Relaxed surfaces of CoRh3Mn2O8 (R-3m)

Miller indices refer to the conventional cell with roughly a = 6.0 Å, c = 14.7 Å. A slab's termination, or an adsorbate's site, needn't be the most stable one. Unless it was free, the lattice is the bulk crystal's, which may come from another functional.

A (0001) slab with O added as an adsorbate (4 Co, 8 Mn, 33 O and 12 Rh atoms, net moment 1.8 μB), relaxed in RPBE with the first 39 atoms held:
57
Lattice="6.1444 0 0 0 10.6424 0 0 0 24.1617" pbc="T T F"
Co 0 0.137 6.129
Mn 3.072 1.893 6.912
O 1.475 0.827 7.13
O 4.67 0.827 7.13
Mn 0 7.139 7.144
O 0 9.067 7.096
O 3.072 3.708 7.304
O 0 3.578 7.356
O 1.59 6.18 7.35
O 4.555 6.18 7.35
O 3.072 8.87 7.362
Rh 0 1.815 8.36
Rh 1.527 4.451 8.379
Rh 4.618 4.451 8.379
Rh 3.072 7.117 8.39
Rh 1.564 9.76 8.375
Rh 4.58 9.76 8.375
O 0 0.018 9.435
O 3.072 5.335 9.492
O 1.35 2.748 9.601
O 4.795 2.748 9.601
O 0 5.117 9.636
O 1.703 8.116 9.619
O 4.441 8.116 9.619
O 3.072 10.426 9.616
Mn 3.072 1.777 10.211
Mn 0 7.093 10.173
Co 0 3.546 10.824
Co 3.072 8.87 10.839
Mn 3.072 5.324 11.489
Mn 0 10.639 11.452
O 0 1.99 12.047
O 1.369 4.3 12.043
O 4.775 4.3 12.043
O 3.072 7.299 12.027
O 1.723 9.668 12.062
O 4.422 9.668 12.062
O 3.072 1.756 12.228
O 0 7.081 12.171
Rh 1.52 2.63 13.306
Rh 4.624 2.63 13.306
Rh 0 5.29 13.272
Rh 1.552 7.999 13.277
Rh 4.592 7.999 13.277
Rh 3.072 10.605 13.317
O 0 3.535 14.29
O 1.494 6.236 14.315
O 4.65 6.236 14.315
O 3.072 8.851 14.293
O 0 8.983 14.25
O 1.625 0.934 14.5
O 4.52 0.934 14.5
Mn 3.072 5.439 14.905
Mn 0 10.6 15.065
Co 3.072 2.393 15.204
O 3.072 3.945 15.926
O 0 10.577 16.657

A (0001) slab with CO added as an adsorbate (1 C, 4 Co, 8 Mn, 33 O and 12 Rh atoms, net moment 0.4 μB), relaxed in RPBE with the first 39 atoms held:
58
Lattice="6.1444 0 0 0 10.6424 0 0 0 24.1617" pbc="T T F"
Co 0 0.137 6.129
Mn 3.072 1.893 6.912
O 1.475 0.827 7.13
O 4.67 0.827 7.13
Mn 0 7.139 7.144
O 0 9.067 7.096
O 3.072 3.708 7.304
O 0 3.578 7.356
O 1.59 6.18 7.35
O 4.555 6.18 7.35
O 3.072 8.87 7.362
Rh 0 1.815 8.36
Rh 1.527 4.451 8.379
Rh 4.618 4.451 8.379
Rh 3.072 7.117 8.39
Rh 1.564 9.76 8.375
Rh 4.58 9.76 8.375
O 0 0.018 9.435
O 3.072 5.335 9.492
O 1.35 2.748 9.601
O 4.795 2.748 9.601
O 0 5.117 9.636
O 1.703 8.116 9.619
O 4.441 8.116 9.619
O 3.072 10.426 9.616
Mn 3.072 1.777 10.211
Mn 0 7.093 10.173
Co 0 3.546 10.824
Co 3.072 8.87 10.839
Mn 3.072 5.324 11.489
Mn 0 10.639 11.452
O 0 1.99 12.047
O 1.369 4.3 12.043
O 4.775 4.3 12.043
O 3.072 7.299 12.027
O 1.723 9.668 12.062
O 4.422 9.668 12.062
O 3.072 1.756 12.228
O 0 7.081 12.171
Rh 1.585 2.676 13.302
Rh 4.555 2.683 13.309
Rh 6.141 5.275 13.263
Rh 1.554 7.959 13.284
Rh 4.586 7.958 13.283
Rh 3.065 10.622 13.329
O 4.551 6.135 14.233
O 6.141 3.545 14.273
O 1.557 6.159 14.252
O 0.001 8.772 14.313
O 3.07 8.839 14.298
O 1.709 1.017 14.517
O 4.4 1.036 14.528
Mn 0.004 0.011 14.655
Mn 3.04 5.074 14.655
Co 3.199 2.284 15.53
O 2.781 3.974 15.977
C 3.222 1.579 17.185
O 3.24 1.168 18.264

A (0001) slab (4 Co, 8 Mn, 32 O and 12 Rh atoms, net moment 0.3 μB), relaxed in RPBE with the first 39 atoms held:
56
Lattice="6.1444 0 0 0 10.6424 0 0 0 24.1617" pbc="T T F"
Co 0 0.137 6.129
Mn 3.072 1.893 6.912
O 1.475 0.827 7.13
O 4.67 0.827 7.13
Mn 0 7.139 7.144
O 0 9.067 7.096
O 3.072 3.708 7.304
O 0 3.578 7.356
O 1.59 6.18 7.35
O 4.555 6.18 7.35
O 3.072 8.87 7.362
Rh 0 1.815 8.36
Rh 1.527 4.451 8.379
Rh 4.618 4.451 8.379
Rh 3.072 7.117 8.39
Rh 1.564 9.76 8.375
Rh 4.58 9.76 8.375
O 0 0.018 9.435
O 3.072 5.335 9.492
O 1.35 2.748 9.601
O 4.795 2.748 9.601
O 0 5.117 9.636
O 1.703 8.116 9.619
O 4.441 8.116 9.619
O 3.072 10.426 9.616
Mn 3.072 1.777 10.211
Mn 0 7.093 10.173
Co 0 3.546 10.824
Co 3.072 8.87 10.839
Mn 3.072 5.324 11.489
Mn 0 10.639 11.452
O 0 1.99 12.047
O 1.369 4.3 12.043
O 4.775 4.3 12.043
O 3.072 7.299 12.027
O 1.723 9.668 12.062
O 4.422 9.668 12.062
O 3.072 1.756 12.228
O 0 7.081 12.171
Rh 1.536 2.655 13.31
Rh 4.608 2.654 13.311
Rh 0 5.284 13.267
Rh 1.549 7.974 13.285
Rh 4.595 7.975 13.285
Rh 3.072 10.621 13.337
O 0 3.546 14.295
O 1.529 6.212 14.292
O 4.615 6.212 14.291
O 0 8.802 14.311
O 3.072 8.842 14.304
O 1.719 1.017 14.564
O 4.421 1.019 14.568
Mn 6.141 0.03 14.693
Mn 3.073 5.294 14.807
Co 3.07 2.459 15.224
O 3.071 3.973 16.047
